Relaxed surfaces of MgPt2Al2 (P-3m1)

Miller indices refer to the conventional cell with roughly a = 4.3 Å, c = 5.0 Å. A slab's termination, or an adsorbate's site, needn't be the most stable one. Unless it was free, the lattice is the bulk crystal's, which may come from another functional.

A (01-11) slab (6 Al, 3 Mg and 6 Pt atoms), relaxed in RPBE:
15
Lattice="4.3823 0 0 -2.1911 6.4651 0 0 0 22.4462" pbc="T T F"
Mg 0 0.325 7.668
Al 2.191 3.841 7.695
Pt 0 5.091 7.884
Pt 2.191 1.577 8.677
Al 0 2.959 9.258
Al 0 5.792 10.277
Pt 0 0.683 10.667
Mg 2.191 2.228 11.223
Pt 0 3.773 11.78
Al 2.191 5.129 12.17
Al 0 1.497 13.189
Pt 2.191 2.878 13.769
Pt 2.191 5.829 14.563
Al 2.191 0.614 14.751
Mg 0 4.13 14.778

A (01-11) slab with H added as an adsorbate (12 Al, 1 H, 6 Mg and 12 Pt atoms), relaxed in RPBE with the first 18 atoms held:
31
Lattice="2.1911 6.4651 0 -8.7646 0 0 0 0 22.4462" pbc="T T F"
Mg -4.382 0.325 6.418
Mg 0 0.325 6.418
Al -6.573 3.841 6.445
Al -2.191 3.841 6.445
Pt -4.382 5.091 6.634
Pt 0 5.091 6.634
Pt -6.573 1.577 7.427
Pt -2.191 1.577 7.427
Al -4.382 2.959 8.008
Al 0 2.959 8.008
Al -4.382 5.792 9.027
Al 0 5.792 9.027
Pt -4.382 0.683 9.417
Pt 0 0.683 9.417
Mg -6.573 2.228 9.973
Mg -2.191 2.228 9.973
Pt -4.382 3.773 10.53
Pt 0 3.773 10.53
Al -6.571 5.133 10.919
Al -2.191 5.125 10.899
Al -4.384 1.478 11.949
Al -0.002 1.506 11.937
Pt -6.574 2.872 12.488
Pt -2.198 2.863 12.565
Pt -6.57 5.841 13.306
Pt -2.197 5.777 13.325
Al -2.204 0.572 13.442
Al -6.563 0.61 13.462
Mg -4.437 4.142 13.47
Mg 0.05 4.139 13.475
H -2.199 4.025 14.006

A (01-11) slab with H added as an adsorbate (12 Al, 1 H, 6 Mg and 12 Pt atoms), relaxed in RPBE with the first 18 atoms held:
31
Lattice="2.1911 6.4651 0 -8.7646 0 0 0 0 22.4462" pbc="T T F"
Mg -4.382 0.325 6.418
Mg 0 0.325 6.418
Al -6.573 3.841 6.445
Al -2.191 3.841 6.445
Pt -4.382 5.091 6.634
Pt 0 5.091 6.634
Pt -6.573 1.577 7.427
Pt -2.191 1.577 7.427
Al -4.382 2.959 8.008
Al 0 2.959 8.008
Al -4.382 5.792 9.027
Al 0 5.792 9.027
Pt -4.382 0.683 9.417
Pt 0 0.683 9.417
Mg -6.573 2.228 9.973
Mg -2.191 2.228 9.973
Pt -4.382 3.773 10.53
Pt 0 3.773 10.53
Al -2.19 5.115 10.886
Al -6.578 5.16 10.977
Al -4.352 1.498 11.946
Al -0.017 1.456 11.939
Pt -6.574 2.825 12.453
Pt -2.189 2.879 12.521
Pt -2.171 5.793 13.273
Al -6.557 0.564 13.407
Pt -6.549 5.778 13.446
Al -2.164 0.592 13.469
Mg -4.393 4.108 13.534
Mg 0.026 4.116 13.5
H -6.273 4.733 14.734
